Relaxed structures from a DFT study of gaseous AsCl2(NHMe); name: dichloro(methylamino)arsine

They can include metastable forms and fragments. An ion may have rearranged or come apart. Learned potentials proposed many of the starting structures.

The neutral form of AsCl2(NHMe) (1 As, 1 C, 2 Cl, 4 H and 1 N atoms, singlet), relaxed in ωB97X-D3(BJ):
9
pbc="F F F"
As 0.835 -0.317 -1.576
Cl 1.274 1.803 -1.419
Cl 2.373 -0.986 -0.155
C -0.659 0.147 0.833
N -0.639 -0.33 -0.546
H -1.695 0.247 1.165
H -0.194 1.132 0.874
H -0.123 -0.518 1.516
H -1.172 -1.177 -0.691

The cation of AsCl2(NHMe) (1 As, 1 C, 2 Cl, 4 H and 1 N atoms, charge +1, doublet), relaxed in ωB97X-D3(BJ):
9
pbc="F F F"
As 0.529 -0.764 -1.599
Cl -0.297 0.59 -3.006
Cl 2.307 0.231 -1.005
C -0.178 -0.071 1.251
N -0.537 -0.067 -0.131
H -0.229 0.967 1.617
H 0.825 -0.464 1.398
H -0.925 -0.637 1.824
H -1.495 0.215 -0.35

The anion of AsCl2(NHMe) (1 As, 1 C, 2 Cl, 4 H and 1 N atoms, charge -1, doublet), relaxed in ωB97X-D3(BJ):
9
pbc="F F F"
As 1.419 -0.011 -1.095
Cl 0.916 2.356 -1.187
Cl 1.791 -2.552 -0.969
C -0.787 0.346 0.75
N -0.236 -0.382 -0.38
H -1.814 0.008 0.933
H -0.812 1.411 0.522
H -0.21 0.209 1.677
H -0.266 -1.385 -0.25

The neutral form of AsCl(NHMe) (1 As, 1 C, 1 Cl, 4 H and 1 N atoms, doublet), relaxed in ωB97X-D3(BJ):
8
pbc="F F F"
As 0.34 -1.686 1.06
Cl -0.993 -0.547 2.388
C -0.243 0.503 -0.686
N 0.747 -0.445 -0.187
H 0.121 0.96 -1.609
H -0.477 1.291 0.037
H -1.167 -0.03 -0.914
H 1.671 -0.046 -0.089

The cation of AsCl(NHMe) (1 As, 1 C, 1 Cl, 4 H and 1 N atoms, charge +1, singlet), relaxed in ωB97X-D3(BJ):
8
pbc="F F F"
As -1.917 -0.157 0.679
Cl -2.089 1.502 -0.574
C 0.85 0.039 -0.276
N -0.243 -0.555 0.505
H 1.643 0.347 0.407
H 0.486 0.899 -0.831
H 1.235 -0.712 -0.968
H 0.036 -1.364 1.057

The anion of AsCl(NHMe) (1 As, 1 C, 1 Cl, 4 H and 1 N atoms, charge -1, singlet), relaxed in ωB97X-D3(BJ):
8
pbc="F F F"
As 0.048 -1.734 1.041
Cl -0.751 -0.218 2.67
C -0.197 0.435 -0.801
N 0.718 -0.491 -0.159
H 0.307 0.992 -1.606
H -0.636 1.161 -0.101
H -1.021 -0.135 -1.239
H 1.532 -0.01 0.197
